Relaxed structures from a DFT study of an adlayer of MeCp on Ru(0001)

They can include metastable forms and reference structures, such as a clean host or a free molecule. Learned potentials proposed many of the starting structures, and made any amorphous part.

A slab (C12H14Ru100), relaxed in rev-vdW-DF2 with the first 50 atoms held:
126
Lattice="13.5531 0 0 -6.7765 11.7373 0 0 0 25" pbc="T T F"
Ru 0 1.565 6
Ru 2.711 1.565 6
Ru 5.421 1.565 6
Ru 8.132 1.565 6
Ru 10.842 1.565 6
Ru -1.355 3.912 6
Ru 1.355 3.912 6
Ru 4.066 3.912 6
Ru 6.777 3.912 6
Ru 9.487 3.912 6
Ru -2.711 6.26 6
Ru 0 6.26 6
Ru 2.711 6.26 6
Ru 5.421 6.26 6
Ru 8.132 6.26 6
Ru -4.066 8.607 6
Ru -1.355 8.607 6
Ru 1.355 8.607 6
Ru 4.066 8.607 6
Ru 6.776 8.607 6
Ru -5.421 10.955 6
Ru -2.711 10.955 6
Ru 0 10.955 6
Ru 2.711 10.955 6
Ru 5.421 10.955 6
Ru 1.355 0.782 8.138
Ru 4.066 0.782 8.138
Ru 6.777 0.782 8.138
Ru 9.487 0.782 8.138
Ru 12.198 0.782 8.138
Ru 0 3.13 8.138
Ru 2.711 3.13 8.138
Ru 5.421 3.13 8.138
Ru 8.132 3.13 8.138
Ru 10.843 3.13 8.138
Ru -1.355 5.477 8.138
Ru 1.355 5.477 8.138
Ru 4.066 5.477 8.138
Ru 6.777 5.477 8.138
Ru 9.487 5.477 8.138
Ru -2.711 7.825 8.138
Ru 0 7.825 8.138
Ru 2.711 7.825 8.138
Ru 5.421 7.825 8.138
Ru 8.132 7.825 8.138
Ru -4.066 10.172 8.138
Ru -1.355 10.172 8.138
Ru 1.355 10.172 8.138
Ru 4.066 10.172 8.138
Ru 6.777 10.172 8.138
Ru -0.001 1.562 10.286
Ru 2.705 1.566 10.267
Ru 5.421 1.561 10.256
Ru 8.138 1.567 10.264
Ru 10.843 1.565 10.282
Ru -1.359 3.914 10.273
Ru 1.352 3.92 10.286
Ru 4.066 3.912 10.265
Ru 6.78 3.911 10.272
Ru 9.491 3.915 10.28
Ru -2.719 6.26 10.264
Ru -0.002 6.258 10.258
Ru 2.718 6.265 10.269
Ru 5.423 6.263 10.268
Ru 8.13 6.261 10.281
Ru -4.069 8.612 10.287
Ru -1.355 8.602 10.284
Ru 1.36 8.607 10.276
Ru 4.072 8.61 10.284
Ru 6.774 8.608 10.275
Ru -5.422 10.956 10.268
Ru -2.714 10.961 10.28
Ru 0.001 10.963 10.268
Ru 2.711 10.958 10.273
Ru 5.422 10.952 10.274
Ru 1.334 0.771 12.338
Ru 9.516 0.766 12.338
Ru 12.196 0.781 12.342
Ru -0.002 3.083 12.327
Ru 2.677 3.121 12.326
Ru 8.182 3.145 12.344
Ru 10.828 3.115 12.339
Ru 4.086 5.492 12.326
Ru 6.784 5.51 12.33
Ru 9.459 5.467 12.337
Ru -2.762 7.837 12.333
Ru 2.763 7.843 12.342
Ru 5.422 7.819 12.344
Ru 8.134 7.823 12.344
Ru -4.078 10.163 12.337
Ru -1.371 10.154 12.318
Ru 1.381 10.192 12.327
Ru 4.059 10.173 12.343
Ru 6.78 10.17 12.34
Ru 4.062 0.777 12.42
Ru 6.782 0.762 12.387
Ru 5.419 3.16 12.351
Ru -1.363 5.468 12.415
Ru 1.362 5.462 12.385
Ru 0 7.842 12.352
C 6.55 2.154 14.428
C 1.142 6.776 14.44
C 4.76 0.632 14.537
C 6.236 0.742 14.505
C 4.223 1.966 14.482
C 5.322 2.948 14.482
C -0.65 5.258 14.536
C 0.824 5.367 14.508
C -1.188 6.589 14.492
C -0.088 7.571 14.484
H 7.517 2.566 14.743
H 3.224 2.222 14.848
H 2.105 7.189 14.76
H -2.187 6.848 14.855
H 6.888 0.032 15.014
H -1.17 4.41 14.981
H 1.471 4.638 14.998
H 4.341 4.799 15.042
H -2.539 11.537 15.01
H 6.115 4.857 15.128
H -1.079 9.399 15.079
H 0.706 9.476 15.126
C 5.24 4.21 15.301
C -0.165 8.827 15.315
H 5.194 3.972 16.381
H -0.185 8.583 16.394

A slab (C12H14Ru100), relaxed in rev-vdW-DF2 with the first 50 atoms held:
126
Lattice="13.5531 0 0 -6.7765 11.7373 0 0 0 25" pbc="T T F"
Ru 0 1.565 6
Ru 2.711 1.565 6
Ru 5.421 1.565 6
Ru 8.132 1.565 6
Ru 10.842 1.565 6
Ru -1.355 3.912 6
Ru 1.355 3.912 6
Ru 4.066 3.912 6
Ru 6.777 3.912 6
Ru 9.487 3.912 6
Ru -2.711 6.26 6
Ru 0 6.26 6
Ru 2.711 6.26 6
Ru 5.421 6.26 6
Ru 8.132 6.26 6
Ru -4.066 8.607 6
Ru -1.355 8.607 6
Ru 1.355 8.607 6
Ru 4.066 8.607 6
Ru 6.776 8.607 6
Ru -5.421 10.955 6
Ru -2.711 10.955 6
Ru 0 10.955 6
Ru 2.711 10.955 6
Ru 5.421 10.955 6
Ru 1.355 0.782 8.138
Ru 4.066 0.782 8.138
Ru 6.777 0.782 8.138
Ru 9.487 0.782 8.138
Ru 12.198 0.782 8.138
Ru 0 3.13 8.138
Ru 2.711 3.13 8.138
Ru 5.421 3.13 8.138
Ru 8.132 3.13 8.138
Ru 10.843 3.13 8.138
Ru -1.355 5.477 8.138
Ru 1.355 5.477 8.138
Ru 4.066 5.477 8.138
Ru 6.777 5.477 8.138
Ru 9.487 5.477 8.138
Ru -2.711 7.825 8.138
Ru 0 7.825 8.138
Ru 2.711 7.825 8.138
Ru 5.421 7.825 8.138
Ru 8.132 7.825 8.138
Ru -4.066 10.172 8.138
Ru -1.355 10.172 8.138
Ru 1.355 10.172 8.138
Ru 4.066 10.172 8.138
Ru 6.777 10.172 8.138
Ru -0.001 1.562 10.286
Ru 2.706 1.565 10.268
Ru 5.421 1.562 10.257
Ru 8.137 1.567 10.265
Ru 10.843 1.564 10.282
Ru -1.359 3.915 10.274
Ru 1.354 3.919 10.285
Ru 4.067 3.911 10.265
Ru 6.781 3.912 10.271
Ru 9.49 3.916 10.28
Ru -2.72 6.261 10.264
Ru -0.001 6.257 10.258
Ru 2.718 6.264 10.269
Ru 5.423 6.263 10.268
Ru 8.13 6.261 10.281
Ru -4.07 8.612 10.287
Ru -1.357 8.602 10.284
Ru 1.359 8.605 10.277
Ru 4.071 8.61 10.284
Ru 6.774 8.609 10.275
Ru -5.422 10.956 10.268
Ru -2.714 10.961 10.278
Ru 0 10.963 10.268
Ru 2.712 10.958 10.273
Ru 5.421 10.952 10.274
Ru 1.336 0.771 12.338
Ru 9.517 0.767 12.338
Ru 12.196 0.781 12.342
Ru 0 3.083 12.326
Ru 2.678 3.121 12.324
Ru 8.181 3.149 12.345
Ru 10.828 3.115 12.338
Ru 4.085 5.489 12.326
Ru 6.783 5.511 12.33
Ru 9.458 5.466 12.338
Ru -2.763 7.839 12.336
Ru 0.002 7.843 12.348
Ru 2.764 7.84 12.34
Ru 5.422 7.819 12.345
Ru 8.134 7.822 12.343
Ru -4.079 10.163 12.337
Ru -1.374 10.156 12.318
Ru 1.382 10.189 12.325
Ru 4.059 10.173 12.343
Ru 6.78 10.171 12.34
Ru 4.061 0.78 12.427
Ru 6.784 0.76 12.377
Ru 5.418 3.157 12.356
Ru -1.363 5.465 12.406
Ru 1.361 5.464 12.395
C 6.528 2.194 14.421
C 4.811 0.592 14.54
C 6.28 0.766 14.494
C 4.211 1.898 14.499
C 5.268 2.929 14.489
C -0.704 5.299 14.53
C 0.775 5.343 14.518
C -1.177 6.656 14.475
C 1.159 6.732 14.454
C -0.034 7.585 14.481
H 7.478 2.647 14.73
H -2.169 6.963 14.821
H 2.136 7.102 14.784
H 3.208 2.105 14.883
H 6.965 0.09 15.008
H -1.266 4.484 14.988
H 1.385 4.577 15.001
H 4.221 4.75 15.032
H -2.447 11.466 15
H 5.99 4.862 15.148
H -0.969 9.437 15.088
H 0.817 9.475 15.099
C 5.133 4.189 15.306
C -0.065 8.845 15.308
H 5.075 3.949 16.385
H -0.068 8.606 16.388

A slab (C18H21Ru100), relaxed in rev-vdW-DF2 with the first 50 atoms held:
139
Lattice="13.5531 0 0 -6.7765 11.7373 0 0 0 25" pbc="T T F"
Ru 0 1.565 6
Ru 2.711 1.565 6
Ru 5.421 1.565 6
Ru 8.132 1.565 6
Ru 10.842 1.565 6
Ru -1.355 3.912 6
Ru 1.355 3.912 6
Ru 4.066 3.912 6
Ru 6.777 3.912 6
Ru 9.487 3.912 6
Ru -2.711 6.26 6
Ru 0 6.26 6
Ru 2.711 6.26 6
Ru 5.421 6.26 6
Ru 8.132 6.26 6
Ru -4.066 8.607 6
Ru -1.355 8.607 6
Ru 1.355 8.607 6
Ru 4.066 8.607 6
Ru 6.776 8.607 6
Ru -5.421 10.955 6
Ru -2.711 10.955 6
Ru 0 10.955 6
Ru 2.711 10.955 6
Ru 5.421 10.955 6
Ru 1.355 0.782 8.138
Ru 4.066 0.782 8.138
Ru 6.777 0.782 8.138
Ru 9.487 0.782 8.138
Ru 12.198 0.782 8.138
Ru 0 3.13 8.138
Ru 2.711 3.13 8.138
Ru 5.421 3.13 8.138
Ru 8.132 3.13 8.138
Ru 10.843 3.13 8.138
Ru -1.355 5.477 8.138
Ru 1.355 5.477 8.138
Ru 4.066 5.477 8.138
Ru 6.777 5.477 8.138
Ru 9.487 5.477 8.138
Ru -2.711 7.825 8.138
Ru 0 7.825 8.138
Ru 2.711 7.825 8.138
Ru 5.421 7.825 8.138
Ru 8.132 7.825 8.138
Ru -4.066 10.172 8.138
Ru -1.355 10.172 8.138
Ru 1.355 10.172 8.138
Ru 4.066 10.172 8.138
Ru 6.777 10.172 8.138
Ru -0.002 1.557 10.287
Ru 2.711 1.565 10.28
Ru 5.419 1.563 10.259
Ru 8.132 1.571 10.277
Ru 10.841 1.563 10.278
Ru -1.357 3.92 10.268
Ru 1.357 3.92 10.289
Ru 4.069 3.909 10.266
Ru 6.782 3.914 10.269
Ru 9.489 3.918 10.284
Ru -2.718 6.263 10.265
Ru 0 6.256 10.257
Ru 2.716 6.262 10.273
Ru 5.424 6.261 10.279
Ru 8.131 6.261 10.286
Ru -4.072 8.614 10.282
Ru -1.359 8.602 10.281
Ru 1.355 8.603 10.27
Ru 4.07 8.616 10.285
Ru 6.778 8.611 10.273
Ru 5.421 10.949 10.259
Ru -5.412 10.955 10.254
Ru -2.712 10.959 10.279
Ru -0.004 10.96 10.268
Ru 2.703 10.959 10.258
Ru 1.382 0.782 12.328
Ru 9.469 0.786 12.331
Ru 0.02 3.109 12.319
Ru 2.679 3.123 12.322
Ru 10.817 3.142 12.328
Ru 8.182 3.151 12.345
Ru 4.079 5.487 12.326
Ru 6.787 5.51 12.334
Ru 9.459 5.465 12.34
Ru -2.763 7.847 12.343
Ru 2.746 7.82 12.326
Ru 5.426 7.777 12.326
Ru 8.15 7.812 12.338
Ru -4.053 10.148 12.332
Ru -1.372 10.159 12.316
Ru 1.356 10.17 12.316
Ru 4.062 0.782 12.443
Ru 6.784 0.758 12.365
Ru 12.201 0.795 12.351
Ru 5.417 3.156 12.369
Ru -1.36 5.453 12.385
Ru 1.363 5.475 12.428
Ru 0.008 7.846 12.352
Ru 4.054 10.161 12.402
Ru 6.79 10.163 12.42
C 6.495 2.246 14.421
C -1.119 6.829 14.429
C 4.293 11.43 14.448
C 4.891 0.536 14.545
C 12.289 0.51 14.48
C 6.343 0.801 14.484
C 4.203 1.796 14.524
C 5.194 2.897 14.504
C 0.645 5.28 14.542
C -0.829 5.413 14.504
C 1.207 6.604 14.494
C 0.121 7.604 14.482
C 6.109 9.938 14.533
C 4.632 10.026 14.516
C 6.627 11.279 14.485
H 7.417 2.759 14.724
H -2.08 7.256 14.742
H 10.108 0.094 14.788
H 3.201 1.941 14.934
H 2.204 6.847 14.871
H -5.934 11.551 14.857
H 7.068 0.171 15.004
H 1.148 4.433 15.011
H -1.494 4.711 15.008
H 6.642 9.1 14.983
H 4 9.285 15.008
H 1.118 9.447 15.033
H -2.304 11.365 14.981
H -0.287 2.334 15.109
H 11.484 2.404 15.143
H 4.041 4.649 15.052
H -0.66 9.505 15.141
H 5.8 4.861 15.184
C 12.354 1.753 15.332
C 4.981 4.14 15.331
C 0.219 8.863 15.305
H 12.366 1.495 16.408
H 4.927 3.886 16.407
H 0.276 8.625 16.385

A slab (C18H21Ru100), relaxed in rev-vdW-DF2 with the first 50 atoms held:
139
Lattice="13.5531 0 0 -6.7765 11.7373 0 0 0 25" pbc="T T F"
Ru 0 1.565 6
Ru 2.711 1.565 6
Ru 5.421 1.565 6
Ru 8.132 1.565 6
Ru 10.842 1.565 6
Ru -1.355 3.912 6
Ru 1.355 3.912 6
Ru 4.066 3.912 6
Ru 6.777 3.912 6
Ru 9.487 3.912 6
Ru -2.711 6.26 6
Ru 0 6.26 6
Ru 2.711 6.26 6
Ru 5.421 6.26 6
Ru 8.132 6.26 6
Ru -4.066 8.607 6
Ru -1.355 8.607 6
Ru 1.355 8.607 6
Ru 4.066 8.607 6
Ru 6.776 8.607 6
Ru -5.421 10.955 6
Ru -2.711 10.955 6
Ru 0 10.955 6
Ru 2.711 10.955 6
Ru 5.421 10.955 6
Ru 1.355 0.782 8.138
Ru 4.066 0.782 8.138
Ru 6.777 0.782 8.138
Ru 9.487 0.782 8.138
Ru 12.198 0.782 8.138
Ru 0 3.13 8.138
Ru 2.711 3.13 8.138
Ru 5.421 3.13 8.138
Ru 8.132 3.13 8.138
Ru 10.843 3.13 8.138
Ru -1.355 5.477 8.138
Ru 1.355 5.477 8.138
Ru 4.066 5.477 8.138
Ru 6.777 5.477 8.138
Ru 9.487 5.477 8.138
Ru -2.711 7.825 8.138
Ru 0 7.825 8.138
Ru 2.711 7.825 8.138
Ru 5.421 7.825 8.138
Ru 8.132 7.825 8.138
Ru -4.066 10.172 8.138
Ru -1.355 10.172 8.138
Ru 1.355 10.172 8.138
Ru 4.066 10.172 8.138
Ru 6.777 10.172 8.138
Ru 10.846 1.561 10.24
Ru 0.005 1.566 10.276
Ru 2.715 1.565 10.268
Ru 5.418 1.571 10.261
Ru 8.135 1.57 10.268
Ru -1.362 3.918 10.281
Ru 1.365 3.912 10.261
Ru 4.062 3.906 10.269
Ru 6.775 3.912 10.28
Ru 9.476 3.912 10.271
Ru -2.719 6.268 10.288
Ru -0.005 6.272 10.275
Ru 2.706 6.256 10.269
Ru 5.418 6.261 10.283
Ru 8.128 6.265 10.266
Ru -4.073 8.614 10.261
Ru -1.359 8.611 10.259
Ru 1.357 8.612 10.265
Ru 4.07 8.607 10.282
Ru 6.776 8.606 10.273
Ru -2.71 10.947 10.276
Ru 5.419 10.948 10.274
Ru -5.422 10.954 10.291
Ru 0.005 10.958 10.274
Ru 2.712 10.954 10.287
Ru 1.368 0.744 12.327
Ru 12.219 0.742 12.324
Ru 4.082 0.792 12.323
Ru 6.749 0.817 12.318
Ru 0.002 3.113 12.34
Ru 5.409 3.123 12.324
Ru -1.385 5.484 12.314
Ru 4.098 5.495 12.319
Ru 6.755 5.495 12.329
Ru 9.467 5.507 12.321
Ru 2.739 7.83 12.328
Ru 5.422 7.828 12.343
Ru 8.111 7.816 12.332
Ru 4.072 10.136 12.339
Ru -4.111 10.176 12.334
Ru 1.391 10.159 12.337
Ru 6.767 10.172 12.342
Ru 9.484 0.769 12.373
Ru 10.821 3.134 12.356
Ru 1.386 5.472 12.372
Ru -2.718 7.826 12.432
Ru -0.002 7.822 12.373
Ru -1.358 10.207 12.366
Ru 2.725 3.119 12.454
Ru 8.105 3.152 12.456
C 10.418 1.654 14.415
C 0.327 4.524 14.416
C -0.286 9.298 14.423
C 9.079 1.099 14.479
C 8.151 2.248 14.541
C 1.779 2.69 14.531
C 0.359 3.071 14.461
C 10.345 3.113 14.467
C 1.682 5.039 14.495
C -1.97 7.663 14.535
C -0.502 7.863 14.482
C -2.595 8.96 14.505
C -1.555 10.008 14.503
C 8.908 3.469 14.57
C 2.594 3.872 14.594
H 11.301 1.088 14.73
H -0.555 5.102 14.71
H 0.66 9.761 14.736
H 2.101 1.723 14.926
H 8.969 5.617 14.926
H -3.6 9.152 14.888
H 4.142 0.071 15.039
H 8.871 0.153 14.982
H 7.154 2.173 14.979
H -0.412 2.485 14.964
H 11.09 3.691 15.023
H 1.931 5.976 14.998
H -2.429 6.799 15.018
H 0.187 7.217 15.028
H 4.484 4.83 15.072
H 5.91 0.204 15.179
H 4.493 3.058 15.242
H 7.389 4.871 15.225
C 8.474 4.705 15.31
C -1.719 11.26 15.324
C 3.877 3.961 15.377
H 8.735 4.608 16.381
H -1.787 11.014 16.401
H 3.648 4.069 16.455

A slab (C18H21Ru100), relaxed in rev-vdW-DF2 with the first 50 atoms held:
139
Lattice="13.5531 0 0 -6.7765 11.7373 0 0 0 25" pbc="T T F"
Ru 0 1.565 6
Ru 2.711 1.565 6
Ru 5.421 1.565 6
Ru 8.132 1.565 6
Ru 10.842 1.565 6
Ru -1.355 3.912 6
Ru 1.355 3.912 6
Ru 4.066 3.912 6
Ru 6.777 3.912 6
Ru 9.487 3.912 6
Ru -2.711 6.26 6
Ru 0 6.26 6
Ru 2.711 6.26 6
Ru 5.421 6.26 6
Ru 8.132 6.26 6
Ru -4.066 8.607 6
Ru -1.355 8.607 6
Ru 1.355 8.607 6
Ru 4.066 8.607 6
Ru 6.776 8.607 6
Ru -5.421 10.955 6
Ru -2.711 10.955 6
Ru 0 10.955 6
Ru 2.711 10.955 6
Ru 5.421 10.955 6
Ru 1.355 0.782 8.138
Ru 4.066 0.782 8.138
Ru 6.777 0.782 8.138
Ru 9.487 0.782 8.138
Ru 12.198 0.782 8.138
Ru 0 3.13 8.138
Ru 2.711 3.13 8.138
Ru 5.421 3.13 8.138
Ru 8.132 3.13 8.138
Ru 10.843 3.13 8.138
Ru -1.355 5.477 8.138
Ru 1.355 5.477 8.138
Ru 4.066 5.477 8.138
Ru 6.777 5.477 8.138
Ru 9.487 5.477 8.138
Ru -2.711 7.825 8.138
Ru 0 7.825 8.138
Ru 2.711 7.825 8.138
Ru 5.421 7.825 8.138
Ru 8.132 7.825 8.138
Ru -4.066 10.172 8.138
Ru -1.355 10.172 8.138
Ru 1.355 10.172 8.138
Ru 4.066 10.172 8.138
Ru 6.777 10.172 8.138
Ru 0.004 1.558 10.281
Ru 2.715 1.57 10.283
Ru 5.42 1.568 10.273
Ru 8.128 1.575 10.285
Ru 10.841 1.563 10.267
Ru -1.353 3.919 10.269
Ru 1.358 3.917 10.281
Ru 4.056 3.912 10.254
Ru 6.776 3.907 10.259
Ru 9.494 3.917 10.259
Ru -2.712 6.265 10.277
Ru 0 6.257 10.257
Ru 2.711 6.261 10.278
Ru 5.424 6.254 10.287
Ru 8.134 6.256 10.278
Ru -4.07 8.613 10.284
Ru -1.361 8.609 10.269
Ru 1.352 8.604 10.265
Ru 4.066 8.615 10.29
Ru 6.778 8.614 10.268
Ru 5.422 10.95 10.257
Ru -5.414 10.956 10.264
Ru -2.71 10.958 10.286
Ru -0.003 10.956 10.277
Ru 2.705 10.958 10.274
Ru 6.777 0.735 12.325
Ru 1.409 0.798 12.343
Ru 4.052 0.772 12.34
Ru 9.455 0.78 12.327
Ru 12.191 0.804 12.346
Ru 0.019 3.115 12.315
Ru 2.699 3.106 12.333
Ru 10.845 3.13 12.316
Ru 4.042 5.477 12.325
Ru 9.51 5.479 12.333
Ru -2.763 7.847 12.345
Ru 2.745 7.816 12.325
Ru 5.407 7.804 12.32
Ru 8.157 7.837 12.328
Ru -4.034 10.157 12.34
Ru -1.366 10.205 12.333
Ru 1.344 10.184 12.326
Ru 5.409 3.122 12.422
Ru 8.144 3.116 12.398
Ru -1.358 5.45 12.376
Ru 1.362 5.477 12.437
Ru 6.776 5.49 12.352
Ru 0.004 7.853 12.361
Ru 4.061 10.167 12.423
Ru 6.787 10.151 12.395
C 7.918 4.385 14.446
C -1.093 6.91 14.419
C 6.575 11.468 14.438
C 12.143 0.56 14.474
C 6.105 2.89 14.534
C 7.581 2.981 14.514
C 5.584 4.229 14.488
C 6.697 5.199 14.482
C 0.585 5.271 14.547
C -0.879 5.475 14.493
C 1.215 6.561 14.51
C 0.181 7.617 14.493
C 4.743 9.996 14.54
C 6.221 10.07 14.517
C 4.241 11.345 14.479
H -2.034 7.385 14.724
H 0.772 0.118 14.76
H 8.88 4.787 14.784
H 3.25 11.633 14.844
H 4.593 4.5 14.863
H 2.218 6.752 14.902
H 5.574 2.05 14.983
H 8.216 2.24 15.004
H 1.043 4.389 14.998
H -1.575 4.815 15.014
H 4.202 9.179 15.02
H 6.854 9.333 15.01
H -0.57 2.442 15.119
H 11.202 2.421 15.055
H 5.725 7.026 15.112
H 1.265 9.409 15.055
H 7.508 7.087 15.151
H -0.503 9.559 15.165
C 12.093 1.818 15.304
C 6.634 6.441 15.335
C 0.34 8.867 15.322
H 12.058 1.579 16.384
H 6.618 6.18 16.411
H 0.388 8.615 16.399

A slab (C18H21Ru100), relaxed in rev-vdW-DF2 with the first 50 atoms held:
139
Lattice="13.5531 0 0 -6.7765 11.7373 0 0 0 25" pbc="T T F"
Ru 0 1.565 6
Ru 2.711 1.565 6
Ru 5.421 1.565 6
Ru 8.132 1.565 6
Ru 10.842 1.565 6
Ru -1.355 3.912 6
Ru 1.355 3.912 6
Ru 4.066 3.912 6
Ru 6.777 3.912 6
Ru 9.487 3.912 6
Ru -2.711 6.26 6
Ru 0 6.26 6
Ru 2.711 6.26 6
Ru 5.421 6.26 6
Ru 8.132 6.26 6
Ru -4.066 8.607 6
Ru -1.355 8.607 6
Ru 1.355 8.607 6
Ru 4.066 8.607 6
Ru 6.776 8.607 6
Ru -5.421 10.955 6
Ru -2.711 10.955 6
Ru 0 10.955 6
Ru 2.711 10.955 6
Ru 5.421 10.955 6
Ru 1.355 0.782 8.138
Ru 4.066 0.782 8.138
Ru 6.777 0.782 8.138
Ru 9.487 0.782 8.138
Ru 12.198 0.782 8.138
Ru 0 3.13 8.138
Ru 2.711 3.13 8.138
Ru 5.421 3.13 8.138
Ru 8.132 3.13 8.138
Ru 10.843 3.13 8.138
Ru -1.355 5.477 8.138
Ru 1.355 5.477 8.138
Ru 4.066 5.477 8.138
Ru 6.777 5.477 8.138
Ru 9.487 5.477 8.138
Ru -2.711 7.825 8.138
Ru 0 7.825 8.138
Ru 2.711 7.825 8.138
Ru 5.421 7.825 8.138
Ru 8.132 7.825 8.138
Ru -4.066 10.172 8.138
Ru -1.355 10.172 8.138
Ru 1.355 10.172 8.138
Ru 4.066 10.172 8.138
Ru 6.777 10.172 8.138
Ru -0.003 1.557 10.287
Ru 2.709 1.566 10.278
Ru 5.42 1.562 10.258
Ru 8.133 1.571 10.277
Ru 10.84 1.564 10.278
Ru -1.358 3.92 10.268
Ru 1.356 3.921 10.29
Ru 4.068 3.91 10.265
Ru 6.782 3.914 10.27
Ru 9.489 3.918 10.283
Ru -2.718 6.262 10.265
Ru 0 6.256 10.257
Ru 2.716 6.263 10.273
Ru 5.424 6.262 10.278
Ru 8.131 6.262 10.286
Ru -4.072 8.614 10.282
Ru -1.359 8.602 10.281
Ru 1.355 8.605 10.269
Ru 4.071 8.616 10.286
Ru 6.778 8.611 10.273
Ru 5.421 10.95 10.259
Ru -5.413 10.955 10.254
Ru -2.712 10.961 10.281
Ru -0.003 10.961 10.269
Ru 2.702 10.96 10.258
Ru 1.381 0.781 12.326
Ru 9.469 0.786 12.332
Ru 0.018 3.109 12.318
Ru 2.677 3.123 12.325
Ru 8.184 3.147 12.345
Ru 10.818 3.145 12.328
Ru 4.079 5.489 12.326
Ru 6.788 5.51 12.333
Ru 9.459 5.465 12.34
Ru -2.763 7.845 12.341
Ru 0.008 7.847 12.348
Ru 2.746 7.821 12.328
Ru 5.427 7.777 12.326
Ru 8.15 7.813 12.339
Ru -4.052 10.149 12.332
Ru -1.37 10.158 12.316
Ru 1.355 10.173 12.316
Ru 4.063 0.78 12.438
Ru 6.783 0.758 12.374
Ru 12.201 0.796 12.353
Ru 5.418 3.159 12.359
Ru -1.361 5.455 12.392
Ru 1.363 5.473 12.423
Ru 4.054 10.159 12.396
Ru 6.791 10.165 12.424
C 6.526 2.206 14.418
C -1.138 6.79 14.437
C 4.298 11.454 14.441
C 12.308 0.51 14.483
C 4.837 0.578 14.549
C 6.302 0.774 14.495
C 4.215 1.873 14.51
C 5.256 2.923 14.491
C 0.679 5.301 14.539
C -0.799 5.388 14.513
C 1.195 6.645 14.481
C 0.078 7.607 14.476
C 6.085 9.929 14.535
C 4.61 10.043 14.51
C 6.63 11.258 14.492
H 7.47 2.676 14.722
H 10.118 0.137 14.774
H 2.188 6.922 14.847
H -2.109 7.186 14.757
H 3.214 2.072 14.901
H -5.931 11.512 14.873
H 6.996 0.107 15.008
H 1.21 4.477 15.016
H -1.438 4.658 15.009
H 6.6 9.077 14.98
H 3.965 9.318 15.008
H 1.03 9.467 15.049
H -2.403 11.438 15.001
H -0.256 2.333 15.105
H 4.184 4.721 15.056
H -0.751 9.491 15.13
H 11.515 2.401 15.162
H 5.952 4.861 15.165
C 12.388 1.751 15.337
C 5.106 4.172 15.322
C 0.139 8.865 15.305
H 12.413 1.488 16.412
H 5.058 3.919 16.399
H 0.183 8.624 16.385
